Relaxed structures: ReW on amorphous HfO2

The learned potential PET-MAD made the oxide and the electrode by melting and quenching. DFT then relaxed the atoms toward forces of 0.1 eV/Å.

A periodic stack of oxide and electrode (Hf42O84Re40W40), relaxed in r2SCAN:
206
Lattice="10.5 0 0 0 10.5 0 0 0 26.607" pbc="T T T"
Hf 6.167 3.382 0.054
O 7.481 4.957 0.236
Hf 0.12 7.872 0.269
Hf 8.014 0.69 0.401
O 1.61 9.424 0.577
O 9.457 9.451 0.965
Hf 0.526 0.6 1.075
O 7.412 7.41 1.143
O 6.318 1.709 1.268
O 1.77 7.039 1.298
O 10.14 4.476 1.406
O 4.1 9.68 1.357
O 5.232 4.19 1.595
O 9.248 1.396 1.846
O 7.023 9.918 1.772
O 2.394 4.305 1.871
Hf 8.416 5.69 1.901
O 9.914 7.216 2.238
O 1.052 2.056 2.398
Hf 2.527 8.653 2.43
O 7.834 3.688 2.488
Hf 8.244 8.601 2.7
Hf 0.978 5.718 2.759
O 4.186 1.583 2.876
Hf 9.739 3.059 2.934
Hf 5.463 10.484 2.917
O 1.227 10.02 3.034
Hf 5.918 3.062 3.072
Hf 2.67 2.83 3.464
O 7.607 6.76 3.495
O 9.506 5.139 3.736
O 4.079 9.042 3.762
O 1.877 7.227 3.912
O 1.182 4.151 4.113
O 6.557 1.37 4.191
O 4.327 3.777 4.232
O 6.592 9.078 4.251
O 9.093 9.703 4.268
O 9.488 1.939 4.641
Hf 0.405 0.392 4.658
O 6.832 3.996 4.783
O 1.791 1.883 5.076
Hf 8.074 5.633 5.116
Hf 5.027 8.013 5.283
O 5.847 6.226 5.495
Hf 7.754 2.338 5.79
Hf 7.848 9.349 5.925
O 0.696 9.491 5.935
Hf 5.082 4.42 6.01
O 8.638 7.434 5.959
Hf 1.463 7.673 5.984
O 0.732 5.796 6.109
O 9.009 4.029 6.157
Hf 1.14 3.779 6.272
O 3.093 4.408 6.371
O 3.384 7.89 6.388
O 5.983 8.886 6.739
O 7.786 0.597 6.84
O 6.078 2.884 6.904
W 9.128 7.005 7.823
W 9.246 3.979 8.2
Re 0.898 6.016 8.232
W 3.289 4.73 8.377
Re 3.015 7.99 8.54
Re 0.266 1.955 8.645
W 5.827 3.522 8.82
Re 5.795 8.616 8.797
Re 7.61 0.695 8.957
Re 2.872 2.183 9.008
Re 7.48 5.649 9.183
Re 4.897 0.495 9.322
W 2.108 10.262 9.334
W 8.194 8.632 9.479
Re 5.013 6.191 9.656
W 0.4 8.19 9.77
W 0.966 4.032 9.877
Re 9.854 0.199 10.175
W 8.504 2.736 10.367
W 9.651 5.845 10.493
W 2.311 6.579 10.606
Re 3.895 3.997 10.84
Re 4.194 8.501 10.873
Re 5.824 2.181 11.025
Re 1.571 1.853 11.274
Re 6.702 7.441 11.393
W 6.731 10.12 11.482
W 3.892 0.369 11.617
Re 6.891 4.755 11.626
W 1.388 9.465 11.825
Re 9.119 8.737 12.094
W 1.811 4.715 12.334
Re 4.474 6.103 12.345
W 9.646 3.8 12.461
Re 10.082 0.919 12.609
Re 3.578 2.587 12.918
W 0.429 6.999 12.91
W 7.507 2.175 13.033
Re 8.516 6.254 12.972
W 2.821 7.828 13.414
W 5.225 8.832 13.419
Re 5.589 3.839 13.622
Re 2.419 0.302 13.848
Re 8.005 10.236 13.912
W 1.276 2.658 14.048
Re 5.315 0.891 14.155
Re 6.345 6.5 14.211
Re 0.356 9.316 14.49
W 2.966 4.993 14.649
W 10.407 5.061 14.634
W 9.386 2.217 14.943
W 8.823 7.798 15.105
W 7.927 4.511 15.216
W 3.679 2.507 15.69
Re 1.535 6.854 15.72
Re 4.397 7.103 15.804
Re 2.984 9.227 15.818
W 6.41 9.344 15.832
W 6.846 1.91 15.957
W 5.436 4.584 16.154
Re 1.295 0.884 16.26
Re 9.052 10.491 16.296
Re 0.929 3.743 16.574
W 9.492 6.158 16.954
Re 6.901 6.7 16.958
Re 4.526 0.556 17.082
W 0.459 8.723 17.17
Re 9.393 2.437 17.499
W 3.165 4.813 17.484
Re 7.354 4.023 17.9
Re 2.815 7.539 18.066
W 8.435 8.558 18.094
W 7.252 0.395 18.202
W 2.22 2.322 18.184
Re 5.289 2.695 18.201
W 5.226 8.748 18.195
W 0.997 5.774 18.402
Re 4.97 6.088 18.529
W 2.656 10.097 18.541
W 10.422 0.386 18.608
O 7.887 4.532 19.833
Hf 7.366 6.399 19.988
O 8.738 8.023 20.044
O 5.173 2.426 20.246
Hf 0.555 8.086 20.19
O 5.402 8.893 20.219
O 7.04 0.646 20.264
O 2.216 2.785 20.263
O 9.913 2.807 20.279
O 0.24 6.032 20.287
O 3.15 10.427 20.373
Hf 7.991 2.58 20.53
Hf 3.956 4.008 20.596
O 5.286 5.91 20.567
O 0.162 10.247 20.613
Hf 5.067 0.362 21.133
Hf 0.61 4.175 21.059
Hf 8.564 9.934 21.06
Hf 4.169 7.719 21.335
Hf 1.712 1.109 21.393
O 2.164 8.244 21.482
O 2.46 4.81 21.783
O 7.692 6.28 22.049
O 8.756 1.163 22.106
O 3.566 1.429 22.249
O 10.184 8.296 22.243
O 7.49 3.47 22.254
O 7.286 9.193 22.301
O 0.901 2.662 22.515
O 4.781 3.914 22.565
O 4.592 9.288 22.577
O 6.053 1.04 22.857
O 0.062 5.339 22.967
O 5.06 6.726 22.969
Hf 6.381 5.001 23.19
Hf 9.141 6.926 23.309
O 1.316 0.186 23.39
Hf 1.474 8.623 23.443
O 2.495 6.792 23.495
Hf 7.828 1.957 23.721
Hf 1.857 4.895 23.731
Hf 4.518 2.244 23.878
Hf 6.238 9.541 23.96
O 9.518 2.905 24.224
O 2.619 2.991 24.3
O 8.166 5.369 24.427
Hf 0.772 1.905 24.482
O 6.328 3.178 24.481
O 7.916 8.043 24.492
Hf 4.101 6.949 24.753
O 0.212 7.854 24.803
O 4.688 0.411 24.911
O 7.469 0.318 25.024
O 2.912 8.739 25.004
O 5.64 5.605 25.159
O 2.984 5.383 25.53
O 5.543 8.232 25.474
O 0.813 3.901 25.595
Hf 9.275 4.258 25.818
O 10.114 0.923 25.927
Hf 7.154 6.83 25.876
O 4.355 2.822 26.005
Hf 3.379 10.256 26.206
O 8.106 2.628 26.273
O 2.102 1.429 26.422
O 9.409 6.33 26.43
Hf 2.677 3.692 26.564

A periodic stack of oxide and electrode (Hf42O84Re40W40), relaxed in r2SCAN:
206
Lattice="10.5 0 0 0 10.5 0 0 0 27.2546" pbc="T T T"
O 8.992 0.084 0.035
O 6.207 0.915 0.141
Hf 1.938 7.53 0.131
Hf 2.163 1.936 0.259
O 7.807 3.416 0.432
Hf 5.825 2.828 0.658
Hf 4.66 10.181 0.704
O 9.067 5.587 0.841
O 3.47 6.424 0.873
Hf 5.449 6.41 0.912
O 0.364 8.408 1.036
O 5.88 8.499 1.127
O 1.094 5.836 1.174
O 3.057 8.955 1.229
O 1.071 0.669 1.446
O 3.971 1.783 1.432
O 8.481 8.298 1.404
Hf 9.772 3.703 1.465
Hf 9.774 10.066 1.798
O 1.307 3.177 1.884
Hf 2.7 4.768 1.981
O 4.806 4.532 2.061
Hf 9.97 6.849 2.141
O 9.443 1.945 2.444
O 6.719 6.222 2.387
O 6.273 2.438 2.642
O 4.884 10.246 2.751
O 7.896 10.255 2.766
Hf 6.962 8.332 2.966
O 10.056 4.92 3.244
O 1.479 7.668 3.305
Hf 3.189 8.954 3.304
Hf 1.173 1.574 3.388
Hf 4.527 1.608 3.608
O 4.794 7.776 3.647
O 8.722 7.335 3.726
Hf 7.827 1.518 3.771
O 2.813 2.758 3.805
Hf 6.233 4.636 3.754
O 0.081 10.267 3.776
O 2.555 5.335 3.868
O 2.769 0.324 4.029
O 7.914 3.597 4.301
O 4.903 3.605 4.787
O 6.115 1.129 4.859
O 0.227 2.457 4.892
O 7.019 8.778 4.912
O 6.43 6.131 5.02
Hf 9.735 4.131 5.092
Hf 1.685 6.855 5.119
O 2.908 8.407 5.418
O 8.584 0.687 5.464
Hf 3.032 3.955 5.508
O 10.432 7.818 5.631
Hf 8.288 7.294 5.75
Hf 4.972 7.518 5.747
Hf 10.196 9.872 5.751
O 0.954 5.034 5.873
O 4.967 9.615 6.002
O 3.6 5.889 6.121
Hf 6.863 10.343 6.338
O 8.745 5.425 6.436
O 3.328 1.908 6.579
O 8.661 9.073 6.887
O 1.217 10.328 6.87
Hf 3.269 10.254 6.863
O 6.621 7.584 7.014
Re 0.98 4.708 7.903
W 4.881 2.303 8.129
W 3.562 5.133 8.177
W 2.264 2.656 8.308
W 8.416 4.882 8.367
Re 7.44 2.105 8.697
W 6.035 7.04 8.742
Re 3.751 8.242 8.961
W 8.932 8.993 8.981
Re 1.087 9.678 8.991
Re 9.945 3.084 9.183
Re 5.956 4.489 9.156
W 6.494 10.198 9.24
W 1.379 7.031 9.376
Re 3.973 0.378 9.611
W 9.15 0.694 10.319
Re 1.553 1.354 10.444
Re 3.711 6.134 10.454
Re 1.823 4.179 10.581
W 7.882 7.049 10.554
W 4.14 2.983 10.668
W 9.934 5.407 10.654
W 7.603 3.361 10.914
W 5.333 8.563 11.077
Re 2.469 9.25 11.127
Re 10.362 8.504 11.173
Re 6.193 0.946 11.297
Re 5.775 5.374 11.624
Re 10.048 2.854 11.839
Re 1.621 6.74 12.036
W 8.131 9.401 12.109
Re 0.411 0.343 12.461
W 3.759 0.458 12.548
W 2.009 2.556 12.874
Re 5.69 2.943 12.943
W 3.329 4.79 12.867
Re 4.05 7.502 12.927
W 8.024 1.381 13.141
Re 6.903 7.128 13.135
W 8.101 4.639 13.172
W 0.459 4.863 13.275
Re 9.544 7.125 13.279
Re 1.607 8.77 13.625
Re 6.024 9.553 13.572
Re 5.375 5.18 14.307
W 9.994 2.332 14.56
W 10.049 9.97 14.824
W 1.948 0.957 14.927
Re 5.724 1.104 14.942
W 3.808 9.512 14.959
W 3.99 2.898 15.063
Re 2.787 6.556 15.06
Re 7.247 3.312 15.41
W 1.644 4.056 15.447
Re 5.352 7.548 15.354
W 8.002 8.494 15.361
Re 7.538 5.974 15.526
W 0.137 7.042 15.628
Re 9.61 4.529 15.86
Re 8.115 0.797 15.996
Re 1.619 9.088 16.317
Re 6.077 9.702 16.76
W 4.935 4.931 16.862
Re 3.581 0.579 17.165
W 0.654 1.35 17.259
W 5.819 2.076 17.371
Re 2.511 5.796 17.392
W 2.85 3.029 17.462
W 3.808 8.089 17.518
Re 9.721 9.352 17.483
Re 8.985 2.664 17.664
Re 6.323 7.047 17.688
W 9.105 6.761 17.82
Re 7.327 4.449 17.877
W 0.286 4.591 18.045
Re 7.905 0.622 18.525
W 0.988 7.432 18.698
W 1.665 10.098 18.739
W 7.497 8.747 18.964
W 4.979 10.054 18.972
O 6.727 4.179 19.867
Hf 7.641 6.007 20.276
O 1.74 0.335 20.541
Hf 0.586 2.109 20.532
O 1.233 7.346 20.528
O 7.27 7.976 20.792
O 1.238 4.044 20.964
O 4.698 9.983 20.984
O 9.487 1.761 21.491
O 4.044 2.534 21.476
Hf 5.747 3.685 21.552
Hf 0.579 5.94 21.745
O 9.025 5.512 21.795
O 6.114 5.679 21.773
Hf 3.246 0.521 21.977
Hf 6.317 9.141 22.134
O 1.719 1.897 22.438
O 8.405 9.773 22.434
O 7.314 3.06 22.55
Hf 2.612 3.708 22.569
O 2.479 5.865 22.623
Hf 8.2 1.204 22.932
O 6.206 0.513 23.028
O 4.69 7.993 22.984
O 2.388 9.403 23.065
O 0.352 7.412 23.236
O 4.636 4.256 23.317
O 0.387 4.497 23.437
Hf 8.79 4.343 23.494
O 7.278 7.793 23.516
Hf 5.829 6.404 23.616
Hf 2.731 7.475 23.841
Hf 9.333 8.578 23.808
O 3.822 0.791 23.974
O 9.224 2.508 24.252
O 7.102 5.032 24.517
O 10.383 10.261 24.481
O 2.48 3.598 24.582
Hf 2.177 10.451 24.855
O 7.752 0.603 25.007
O 4.257 6.306 24.952
Hf 5.648 0.727 25.084
O 9.417 5.124 25.319
Hf 4.209 4.273 25.391
Hf 0.862 4.506 25.473
O 2.367 8.624 25.622
O 1.665 6.257 25.669
O 8.882 8.255 25.665
Hf 9.643 1.21 25.757
O 1.184 1.406 25.808
O 5.299 2.615 25.752
O 5.644 9.441 25.991
O 3.398 0.514 26.528
Hf 7.808 5.176 26.517
O 6.895 6.926 26.742
O 10.469 3.151 26.887
O 5.685 4.753 26.927
Hf 7.517 8.94 26.855
O 2.869 3.841 27.059

A periodic stack of oxide and electrode (Hf42O84Re40W40), relaxed in r2SCAN:
206
Lattice="10.5 0 0 0 10.5 0 0 0 26.2536" pbc="T T T"
O 1.563 9.147 0.005
O 2.996 4.48 0.103
O 0.602 6.105 0.052
O 9.566 8.176 0.118
Hf 0.95 0.561 0.177
O 2.783 1.558 0.172
O 4.575 9.748 0.231
Hf 0.847 4.114 0.277
O 9.461 1.27 0.452
Hf 4.528 5.836 0.641
O 3.117 7.349 0.743
Hf 7.942 4.037 0.798
O 8.299 6.033 0.791
Hf 7.7 7.948 1.118
O 5.393 1.825 1.262
Hf 0.908 7.715 1.337
O 5.714 7.391 1.37
Hf 3.567 2.892 1.484
O 9.896 3.658 1.767
O 1.766 3.453 2.139
Hf 4.173 8.794 2.07
O 0.732 0.687 2.203
O 7.553 2.824 2.283
O 4.501 4.695 2.3
Hf 9.347 1.627 2.534
O 2.255 8.967 2.527
O 10.223 8.591 2.728
O 0.495 6.068 2.772
O 7.716 0.439 2.936
O 7.738 8.133 3.124
O 5.003 10.282 3.079
Hf 6.104 1.733 3.256
O 4.072 2.325 3.345
O 7.954 5.716 3.693
Hf 0.659 4.162 3.784
O 4.321 7.744 3.791
Hf 9.666 7.082 4.034
Hf 1.055 9.869 3.954
O 9.812 0.473 4.31
O 9.372 3.03 4.316
Hf 4.296 4.097 4.337
O 2.432 5.024 4.407
Hf 6.401 6.95 4.419
O 6.254 3.447 4.581
O 2.696 0.117 4.838
O 1.171 7.953 4.818
Hf 7.957 9.924 4.773
O 6.192 0.822 5.117
Hf 2.831 6.898 5.119
Hf 4.619 9.883 5.11
O 1.182 2.577 5.241
O 4.881 5.81 5.216
O 10.142 5.392 5.266
O 6.347 8.739 5.256
Hf 8.167 4.481 5.372
O 9.029 8.331 5.508
O 3.9 2.982 5.99
Hf 9.844 1.834 6.125
O 7.428 6.301 6.061
O 3.807 8.337 6.194
O 0.652 0.263 6.516
O 8.376 0.341 6.489
Hf 2.419 1.524 6.571
O 7.772 2.806 6.561
O 4.327 0.544 6.779
Hf 5.775 2.212 6.865
Re 4.015 4.75 7.335
W 8.34 7.552 7.482
Re 10.218 5.061 7.627
W 4.241 7.328 7.801
Re 7.466 0.01 8.349
W 8.401 3.471 8.365
Re 0.298 10.028 8.361
Re 4.312 0.177 8.832
W 2.194 5.777 8.767
W 0.812 3.211 8.923
Re 6.39 8.057 8.906
W 5.941 4.929 8.99
Re 2.472 8.691 9.031
W 3.773 3.024 9.122
W 0.037 7.517 9.09
Re 8.353 5.975 9.47
Re 1.94 0.966 9.71
Re 9.565 1.408 9.66
W 6.37 1.866 9.717
W 8.563 9.063 10.109
Re 0.087 5.175 10.534
W 4.326 6.764 10.576
W 5.801 9.724 10.779
W 7.764 3.603 11.123
Re 1.842 7.102 11.134
Re 4.063 1.43 11.244
W 0.484 9.635 11.169
Re 5.107 4.032 11.25
Re 3.222 9.351 11.329
Re 2.477 3.651 11.413
W 6.857 6.832 11.385
Re 9.729 7.537 12.011
Re 9.132 0.924 12.197
W 0.047 3.097 12.207
Re 1.754 0.996 12.504
W 6.472 1.58 12.552
W 7.468 9.428 12.72
W 8.885 5.291 12.83
Re 1.057 5.702 13.045
W 5.015 7.803 13.008
Re 3.597 5.612 13.052
Re 6.303 4.833 13.368
Re 4.365 10.346 13.433
W 1.987 8.397 13.606
Re 4.343 2.619 13.662
Re 8.366 2.971 13.835
Re 10.022 9.519 13.808
W 2.034 3.324 14.127
W 7.692 7.338 14.157
Re 10.404 1.546 14.707
Re 10.323 4.34 14.927
W 2.395 0.679 15.016
Re 10.339 7.069 14.992
W 8.034 0.53 15.076
W 5.132 6.01 15.336
W 6.136 9.156 15.273
W 6.281 3.02 15.371
W 2.234 5.674 15.515
Re 4.853 0.829 15.882
W 8.085 5.532 15.89
W 3.632 8.482 15.931
Re 0.633 9.56 16.198
W 3.646 3.304 16.422
Re 8.634 8.574 16.364
Re 8.715 3.102 16.606
Re 1.118 2.743 16.751
Re 1.625 7.554 17.223
Re 6.298 7.243 17.447
Re 7.015 0.53 17.504
W 2.58 0.723 17.536
W 9.659 0.717 17.515
W 0.022 5.307 17.475
Re 6.038 4.35 17.586
W 3.771 5.78 17.663
W 5.037 9.336 18.062
Re 5.041 2.112 18.221
W 8.167 5.28 18.65
W 7.822 8.957 18.619
W 7.806 2.582 18.949
Re 10.46 3.23 18.876
O 1.688 8.002 19.169
O 1.74 0.336 19.4
O 3.519 5.988 19.704
Hf 0.329 9.421 19.651
O 4.316 9.385 19.798
O 3.98 2.075 19.949
Hf 5.548 6.075 20.046
Hf 1.506 6.23 20.083
O 8.754 8.818 20.422
O 1.047 2.984 20.486
O 7.702 6.084 20.732
O 7.855 2.119 20.919
Hf 2.393 1.406 20.98
O 5.862 4.228 20.963
Hf 5.629 2.151 21.186
O 10.24 5.394 21.214
O 0.571 7.859 21.329
O 6.188 0.119 21.438
Hf 8.226 0.099 21.566
O 5.264 7.481 21.673
Hf 4.535 9.482 21.747
O 2.498 9.868 21.737
O 10.332 10.4 21.687
Hf 9.203 7.178 21.793
O 2.277 5.293 21.928
Hf 7.753 4.311 21.959
O 4.03 1.294 22.345
Hf 0.613 3.946 22.32
O 1.656 2.209 22.755
O 7.74 8.602 22.777
O 6.642 2.808 22.92
O 9.361 3.155 22.955
Hf 1.042 9.324 23.047
O 8.71 5.772 23.25
O 6.264 5.286 23.354
O 8.136 0.549 23.625
Hf 6.117 7.294 23.563
O 2.256 7.689 23.745
O 10.017 7.924 23.75
Hf 2.77 5.649 23.767
O 4.934 8.997 23.808
O 3.798 3.825 23.911
Hf 2.976 1.833 24.231
O 1.045 4.821 24.188
O 2.474 10.363 24.305
Hf 5.744 3.628 24.436
Hf 8.633 9.274 24.608
O 10.351 10.492 24.589
Hf 9.227 2.026 24.679
O 4.954 1.684 24.755
O 4.441 6.649 24.842
Hf 9.38 6.301 25.142
O 7.523 7.444 25.079
Hf 3.369 8.638 25.196
O 0.803 2.398 25.282
O 9.344 4.164 25.54
O 7.364 2.47 25.576
Hf 5.98 0.691 26.081
O 6.056 4.633 26.227
O 7.403 9.742 26.242

A periodic stack of oxide and electrode (Hf42O84Re40W40), relaxed in r2SCAN:
206
Lattice="10.5 0 0 0 10.5 0 0 0 26.8274" pbc="T T T"
Hf 8.05 4.512 0.049
Hf 2.957 8.883 0.122
Hf 8.133 9.275 0.095
Hf 5.274 6.51 0.478
O 1.676 0.037 0.62
O 9.605 7.875 0.573
O 6.554 8.225 0.912
O 4.221 10.33 0.866
O 6.751 0.453 1.12
O 1.842 2.63 1.242
O 1.366 5.215 1.205
O 1.551 7.775 1.334
O 6.726 5.33 1.361
O 9.346 4.749 1.581
O 4.012 7.743 1.597
O 9.89 2.026 1.707
O 4.437 2.295 1.657
O 3.977 5.146 1.726
O 9.028 9.978 1.842
Hf 2.66 0.89 2.245
Hf 5.577 9.411 2.365
Hf 8.127 1.278 2.517
Hf 0.47 3.683 2.481
Hf 10.296 8.515 2.453
O 7.14 3.087 2.672
Hf 5.222 3.851 2.786
Hf 2.409 6.422 2.851
O 1.216 10.001 3.045
Hf 8.101 5.234 3.219
O 8.686 7.174 3.153
O 3.917 10.183 3.41
O 6.83 0.02 3.556
O 0.6 6.997 3.623
O 1.696 1.907 3.746
O 1.931 4.563 3.731
O 6.104 5.443 3.783
O 9.577 3.884 4.027
O 5.529 8.152 3.979
O 9.081 1.182 4.388
O 4.344 3.216 4.435
O 3.059 7.159 4.601
O 9.726 9.264 4.55
Hf 0.621 0.281 4.811
Hf 3.917 9.041 5.134
O 8.243 5.779 5.236
Hf 9.558 7.325 5.168
Hf 2.231 3.215 5.407
Hf 6.276 6.731 5.366
Hf 7.646 10.373 5.403
O 7.141 2.169 5.746
O 7.641 8.308 5.763
O 2.183 9.963 5.81
O 0.548 2.075 5.906
Hf 9.17 2.865 5.875
O 5.466 10.165 5.855
Hf 5.241 2.938 6.313
O 6.004 4.842 6.273
O 0.728 7.173 6.34
O 3.378 1.763 6.452
O 1.105 4.606 6.512
O 4.66 7.419 6.49
Hf 2.613 6.188 6.567
O 3.528 4.298 6.771
W 5.396 0.17 7.759
Re 7.759 1.147 7.817
Re 8.042 8.454 7.844
W 2.409 0.648 7.897
Re 6.705 4.91 8.078
W 10.414 7.691 8.054
W 0.687 4.372 8.487
Re 5.447 7.768 8.485
W 9.935 10.437 8.559
Re 8.748 3.581 8.692
W 3.298 3.889 8.924
Re 5.901 2.703 9.156
Re 2.64 6.843 9.155
Re 8.057 6.523 9.388
Re 3.721 9.359 9.381
Re 0.904 2.005 9.464
Re 1.216 8.959 9.808
W 5.122 5.642 9.923
Re 6.522 10.059 9.853
W 3.817 1.425 9.998
Re 8.471 1.481 10.249
Re 0.082 6.266 10.226
W 9.057 8.915 10.579
W 7.191 4.055 11.051
W 9.879 3.701 11.24
W 2.353 5.199 11.152
Re 6.426 7.769 11.284
Re 3.733 7.66 11.475
Re 6.049 1.585 11.599
Re 4.414 3.615 11.615
W 1.825 2.658 11.748
W 2.309 10.408 11.677
W 10.306 0.481 11.875
W 8.612 6.646 12.036
Re 4.856 9.87 11.966
W 1.004 7.786 12.169
Re 5.541 5.767 12.581
W 8.159 1.955 12.808
W 7.573 9.668 12.765
Re 3.876 1.49 13.199
W 0.331 5.429 13.18
W 7.979 4.578 13.563
Re 10.405 3.028 13.747
Re 2.984 6.531 13.707
Re 9.676 8.454 13.859
Re 2.463 9.16 13.924
Re 5.752 3.199 13.998
Re 2.646 3.931 14.019
W 5.081 8.372 14.117
Re 6.044 0.549 14.391
W 7.427 7.102 14.443
Re 9.813 0.387 14.487
W 1.726 1.301 14.588
W 4.977 5.582 15.038
W 8.31 2.321 15.315
W 0.905 7.026 15.27
Re 9.35 5.052 15.643
W 3.799 0.042 15.791
Re 7.809 9.648 15.792
W 3.972 2.893 16.121
W 0.846 3.184 16.192
W 1.072 9.532 16.188
W 6.753 4.33 16.442
Re 2.514 5.312 16.357
W 3.551 7.838 16.421
Re 9.199 7.626 16.571
Re 6.216 1.672 16.798
Re 6.354 7.279 16.812
W 9.564 0.601 17.092
Re 5.643 9.674 17.146
Re 1.893 1.187 17.504
Re 4.676 5.454 17.637
W 8.828 3.121 17.68
Re 0.391 5.216 17.684
W 8.056 5.887 18.049
W 0.718 7.684 18.195
W 4.441 1.1 18.429
W 2.746 9.474 18.394
W 2.687 3.581 18.462
Re 0.281 2.821 19.038
O 10.398 7.836 20.003
O 7.933 5.748 20.145
Hf 7.795 3.65 20.198
O 4.696 0.951 20.434
O 2.988 3.391 20.491
O 2.771 9.71 20.489
O 0.638 1.302 20.564
Hf 0.685 9.572 20.746
O 6.704 8.699 20.805
O 9.704 3.455 20.873
Hf 2.659 1.442 20.986
O 5.806 3.808 20.994
O 4.771 6.989 21.055
Hf 4.713 9.167 21.11
Hf 3.703 5.177 21.176
O 7.639 1.887 21.302
O 9.357 10.2 21.321
O 1.876 5.825 21.42
Hf 6.757 6.722 21.444
Hf 0.071 6.499 21.569
Hf 5.71 2.044 21.973
Hf 9.631 1.758 22.064
O 8.598 7.516 22.269
O 0.803 8.214 22.391
Hf 7.802 9.47 22.39
O 1.714 0.243 22.533
O 5.84 10.379 22.542
O 3.723 1.878 22.701
O 3.706 8.799 22.913
O 0.95 2.724 23.129
O 4.143 4.816 23.068
O 6.885 5.488 23.072
O 9.97 5.651 23.306
O 6.461 8.01 23.436
O 8.471 0.536 23.485
O 8.918 3.027 23.572
O 6.22 2.708 23.831
Hf 1.836 9.189 23.858
Hf 8.224 6.672 24.231
Hf 2.37 1.616 24.251
Hf 0.019 4.001 24.449
Hf 5.539 4.539 24.37
Hf 5.139 9.26 24.369
O 0.889 0.304 24.907
Hf 7.913 1.816 24.909
O 3.343 10.203 25.013
O 8.421 8.429 25.086
O 6.22 0.233 25.351
O 1.528 5.18 25.489
O 1.334 2.747 25.645
O 6.844 5.764 25.612
O 1.594 8.005 25.551
O 3.819 2.459 25.665
O 9.395 5.669 25.742
O 4.552 7.979 25.86
O 9.348 3.063 25.985
O 4.374 5.098 26.022
O 8.946 0.549 26.209
O 6.726 2.933 26.389
Hf 0.259 1.334 26.726
Hf 2.726 4.039 26.728
Hf 0.556 6.605 26.665
Hf 5.278 1.446 26.809
